Relaxed surfaces of InBO3 (R-3c)

Miller indices refer to the conventional cell with roughly a = 4.8 Å, c = 15.4 Å. A slab's termination, or an adsorbate's site, needn't be the most stable one. Unless it was free, the lattice is the bulk crystal's, which may come from another functional.

A (10-14) slab (8 B, 8 In and 24 O atoms), relaxed in HSE06 with the first 20 atoms held:
40
Lattice="4.8339 0 0 0 7.5887 0 0 0 24.4624" pbc="T T F"
O 1.715 1 10.07
O 3.119 4.794 10.07
O 3.794 1.882 10.8
In 0.034 3.756 10.778
O 1.04 5.676 10.8
In 4.8 7.551 10.778
B 2.419 1.887 10.853
B 2.415 5.681 10.853
O 1.749 2.781 11.647
O 3.085 6.576 11.647
O 0.668 0.298 12.816
O 4.166 4.092 12.816
B 4.832 1.192 13.61
B 0.002 4.987 13.61
O 3.457 1.198 13.662
In 2.451 3.117 13.685
O 1.377 4.992 13.662
In 2.383 6.911 13.685
O 0.702 2.079 14.392
O 4.132 5.874 14.392
O 0.77 1.691 7.155
O 4.064 5.485 7.155
O 3.502 2.605 7.844
O 1.332 6.4 7.844
B 0.064 2.582 7.866
B 4.769 6.377 7.866
In 2.358 0.746 8.049
In 2.476 4.54 8.049
O 0.714 3.51 8.708
O 4.12 7.304 8.708
O 3.131 3.364 15.754
O 1.703 7.158 15.754
In 0.059 2.333 16.414
In 4.775 6.128 16.414
B 2.352 0.497 16.596
O 3.749 0.474 16.618
O 1.085 4.268 16.618
B 2.481 4.291 16.596
O 1.647 1.388 17.308
O 3.187 5.182 17.308
